Relaxed surfaces of Si2TeS3 (P21)

Miller indices refer to the conventional cell with roughly a = 5.8 Å, b = 8.3 Å, c = 6.5 Å, beta = 100.8°. A slab's termination, or an adsorbate's site, needn't be the most stable one. Unless it was free, the lattice is the bulk crystal's, which may come from another functional.

A (001) slab (12 S, 8 Si and 4 Te atoms), relaxed in r2SCAN+rVV10:
24
Lattice="5.8426 0 0 0 8.3555 0 0 0 24.3688" pbc="T T F"
Te 2.333 6.319 7.105
S 5.369 4.028 7.436
S 2.452 2.339 7.542
S 5.189 0.413 7.697
Si 1.543 4.176 8.132
Si 4.445 2.325 8.333
Si 2.64 6.511 9.569
Si 5.53 0.004 9.772
S 1.884 4.601 10.211
S 4.625 6.521 10.381
S 1.721 8.235 10.431
Te 4.751 2.148 10.801
Te 1.092 6.326 13.568
S 4.122 4.057 13.937
S 1.218 2.344 13.987
S 3.958 0.424 14.158
Si 0.313 4.182 14.597
Si 3.203 2.333 14.8
Si 1.398 6.502 16.036
Si 4.299 8.354 16.237
S 0.654 4.59 16.672
S 3.391 6.517 16.827
S 0.473 8.206 16.933
Te 3.51 2.141 17.264
